Relaxed structures: Al0.5Ga0.5N/GaN on AlN(0001)

Each layer is strained to the substrate's lattice, and an alloy is one quasirandom cell.

A superlattice of the two layers (Al14Ga34N48), relaxed in r2SCAN:
96
Lattice="6.204 0 0 -3.102 5.3728 0 0 0 31.0821" pbc="T T T"
N 1.55 0.893 0.681
N 4.654 0.935 0.667
N -0.037 3.562 0.662
N 3.139 3.563 0.658
Al 0.004 1.791 1.284
Al 3.098 1.792 1.278
Al -1.552 4.479 1.291
Ga 1.552 4.475 1.29
N 0.034 1.809 3.174
N 3.068 1.812 3.162
N 1.553 4.44 3.231
N -1.553 4.478 3.19
Al 1.555 0.896 3.805
Ga 4.649 0.904 3.831
Al -0.007 3.58 3.81
Al 3.109 3.575 3.816
N 1.589 0.914 5.699
N 3.105 3.54 5.703
N -0.001 3.583 5.691
N 4.618 0.915 5.773
Ga 0.011 1.792 6.381
Al 3.093 1.797 6.382
Ga -1.554 4.479 6.379
Ga 1.555 4.467 6.393
N 0.004 1.791 8.318
N 3.095 1.832 8.279
N -1.586 4.462 8.329
N 1.583 4.456 8.347
Ga 1.558 0.897 8.991
Ga 4.643 0.904 8.976
Ga -0.006 3.584 8.99
Al 3.106 3.574 8.97
N 1.553 0.894 10.95
N 4.651 0.937 10.931
N -0.037 3.563 10.934
N 3.141 3.559 10.865
Al 0.003 1.791 11.544
Al 3.099 1.799 11.538
Al -1.558 4.474 11.542
Ga 1.559 4.471 11.54
N 0.034 1.811 13.428
N 3.067 1.816 13.424
N -1.555 4.476 13.442
N 1.554 4.438 13.481
Al 1.551 0.895 14.055
Ga 4.652 0.903 14.079
Al -0.007 3.58 14.066
Al 3.109 3.58 14.075
N 1.551 0.895 15.945
N 4.652 0.898 16.015
N -0.003 3.581 15.952
N 3.105 3.58 15.958
Ga -1.55 4.479 16.649
Ga 0.009 1.795 16.657
Ga 3.093 1.794 16.66
Ga 1.55 4.468 16.654
N 0.004 1.792 18.605
N 3.098 1.792 18.606
N -1.551 4.478 18.6
N 1.551 4.474 18.603
Ga 1.551 0.894 19.286
Ga 4.653 0.895 19.274
Ga -0.001 3.582 19.283
Ga 3.103 3.583 19.282
N 1.551 0.895 21.233
N 4.653 0.895 21.225
N -0.001 3.582 21.231
N 3.103 3.582 21.23
Ga -0.001 1.791 21.908
Ga 3.103 1.791 21.907
Ga -1.551 4.477 21.911
Ga 1.551 4.478 21.907
N -0.001 1.791 23.857
N 3.103 1.791 23.857
N -1.551 4.476 23.859
N 1.551 4.477 23.857
Ga 1.551 0.896 24.535
Ga 4.653 0.895 24.538
Ga 0.001 3.582 24.537
Ga 3.101 3.582 24.538
N 1.551 0.896 26.483
N 4.653 0.894 26.487
N 0.002 3.582 26.487
N 3.101 3.582 26.487
Ga 0.001 1.79 27.163
Ga 3.101 1.79 27.164
Ga -1.551 4.478 27.16
Ga 1.551 4.477 27.17
N 0.002 1.789 29.111
N 3.1 1.789 29.111
N -1.55 4.48 29.107
N 1.551 4.477 29.122
Ga 1.551 0.893 29.798
Ga 4.654 0.899 29.794
Ga -0.004 3.58 29.792
Ga 3.107 3.581 29.791

A superlattice of the two layers (Al12Ga36N48), relaxed in r2SCAN:
96
Lattice="6.204 0 0 -3.102 5.3728 0 0 0 31.0821" pbc="T T T"
N 3.067 1.81 0.639
N 1.553 4.439 0.647
N 0.034 1.808 0.651
N -1.553 4.478 0.667
Al 1.555 0.895 1.265
Ga 4.649 0.896 1.28
Al -0.001 3.583 1.257
Al 3.103 3.579 1.263
N 3.102 3.541 3.148
N 0.002 3.584 3.136
N 1.589 0.914 3.153
N 4.618 0.912 3.22
Ga 0.009 1.793 3.826
Al 3.094 1.798 3.827
Ga -1.554 4.477 3.823
Ga 1.556 4.467 3.841
N 3.097 1.832 5.72
N 0.005 1.792 5.759
N -1.585 4.46 5.769
N 1.585 4.456 5.79
Ga 1.559 0.897 6.425
Ga 4.645 0.903 6.415
Ga -0.005 3.583 6.429
Al 3.107 3.573 6.41
N 3.142 3.559 8.3
N 1.554 0.893 8.38
N 4.653 0.936 8.365
N -0.035 3.563 8.37
Al 0.005 1.789 8.976
Al 3.1 1.798 8.966
Al -1.558 4.475 8.975
Ga 1.562 4.471 8.973
N 3.068 1.816 10.846
N 0.034 1.808 10.857
N 1.557 4.439 10.911
N -1.556 4.477 10.871
Al 1.554 0.896 11.485
Ga 4.65 0.905 11.507
Al -0.007 3.579 11.485
Al 3.11 3.576 11.502
N 1.587 0.915 13.376
N 4.62 0.917 13.444
N 3.106 3.54 13.386
N -0.003 3.581 13.362
Ga 0.009 1.793 14.061
Al 3.094 1.794 14.052
Ga -1.551 4.479 14.053
Ga 1.552 4.469 14.058
N 3.097 1.792 15.941
N 0.003 1.792 16.002
N -1.551 4.478 15.996
N 1.55 4.475 15.999
Ga 1.558 0.899 16.665
Ga 4.645 0.9 16.656
Ga -0.001 3.583 16.673
Ga 3.102 3.574 16.662
N 1.553 0.897 18.61
N 4.649 0.897 18.605
N -0.001 3.582 18.615
N 3.102 3.579 18.608
Ga -0.001 1.79 19.285
Ga 3.102 1.791 19.292
Ga -1.553 4.478 19.287
Ga 1.552 4.479 19.284
N -0.001 1.79 21.231
N 3.102 1.791 21.236
N -1.552 4.478 21.233
N 1.551 4.478 21.23
Ga 1.55 0.896 21.91
Ga 4.653 0.895 21.91
Ga 0 3.582 21.907
Ga 3.101 3.583 21.91
N 1.55 0.896 23.856
N 4.653 0.895 23.856
N 0 3.582 23.854
N 3.101 3.582 23.856
Ga -0.001 1.791 24.534
Ga 3.102 1.791 24.534
Ga -1.551 4.477 24.532
Ga 1.55 4.478 24.534
N -0.001 1.791 26.48
N 3.102 1.791 26.48
N -1.551 4.477 26.476
N 1.55 4.478 26.48
Ga 1.55 0.894 27.154
Ga 4.653 0.896 27.159
Ga -0.002 3.582 27.157
Ga 3.103 3.583 27.154
N 1.55 0.893 29.098
N 4.653 0.895 29.108
N -0.002 3.583 29.102
N 3.104 3.584 29.098
Ga 0.003 1.791 29.782
Ga 3.099 1.792 29.776
Ga -1.552 4.478 29.787
Ga 1.552 4.475 29.78
